Relaxed point defects in In2O3 (Ia-3)

Each is one defect in a periodic cell, named by the atoms that it adds and removes. Nearby atoms may have rearranged, and its site needn't be the most stable one. Unless it was free, the lattice is the bulk crystal's, which may come from another functional.

One interstitial Be atom (BeIn32O48, charge +2), loosely relaxed in r2SCAN:
81
Lattice="0 0 -10.1578 0 10.1578 0 10.1578 0 0" pbc="T T T"
In 2.515 2.862 -10.157
In 2.555 7.95 -10.155
O 3.694 1.342 -9.196
O 6.486 3.743 -9.197
O 1.418 6.447 -9.193
O 8.708 8.757 -9.215
O 6.492 1.014 -8.778
O 0.929 3.671 -8.821
O 8.784 5.994 -8.763
O 6.023 6.491 -8.815
O 4.12 8.72 -8.826
O 3.706 4.101 -8.736
O 9.582 1.064 -8.557
O 1.303 9.267 -8.631
In 5.072 2.575 -7.969
In 10.108 7.494 -7.997
Be 0.383 0.002 -7.623
In 3.04 0.001 -7.62
In 7.898 0 -7.618
In 2.19 5.079 -7.619
In 7.24 5.079 -7.619
In 5.071 7.583 -7.27
In 10.107 2.665 -7.241
O 9.591 9.103 -6.691
O 1.303 0.897 -6.615
O 8.784 4.164 -6.475
O 3.705 6.058 -6.502
O 6.494 9.142 -6.457
O 4.12 1.44 -6.413
O 6.022 3.667 -6.422
O 0.928 6.487 -6.417
O 8.707 1.402 -6.023
O 1.419 3.712 -6.045
O 6.483 6.413 -6.04
O 3.694 8.818 -6.043
In 5.079 0.008 -5.055
In 2.556 2.208 -5.083
In 7.579 2.916 -5.06
In 5.04 5.082 -5.075
In 2.514 7.298 -5.083
In 0.002 5.072 -5.049
In 7.501 7.908 -4.966
In 10.095 0.091 -4.946
O 6.487 1.345 -4.104
O 3.632 3.749 -4.113
O 8.723 6.433 -4.124
O 1.391 8.845 -4.099
O 3.722 0.972 -3.67
O 0.987 1.471 -3.748
O 9.171 3.662 -3.719
O 6.393 4.124 -3.651
O 1.333 6.054 -3.66
O 4.083 6.515 -3.743
O 5.988 8.739 -3.708
O 8.76 9.17 -3.681
In 5.043 2.56 -2.895
In 0.002 7.595 -2.894
In 2.215 0 -2.541
In 7.219 0.001 -2.54
In 2.868 5.08 -2.54
In 7.937 5.077 -2.539
In 0.004 2.562 -2.188
In 5.042 7.598 -2.182
O 8.763 0.987 -1.402
O 5.994 1.421 -1.37
O 1.334 4.106 -1.421
O 6.393 6.035 -1.429
O 9.172 6.495 -1.361
O 3.722 9.186 -1.41
O 4.083 3.645 -1.338
O 0.987 8.685 -1.336
O 1.393 1.314 -0.983
O 8.725 3.723 -0.955
O 3.633 6.409 -0.967
O 6.488 8.813 -0.974
In 7.511 2.245 -0.106
In 10.097 10.066 -0.138
In 0.002 5.086 -0.031
In 5.042 5.074 -0.005
In 7.58 7.242 -0.02
In 5.079 10.153 -0.026
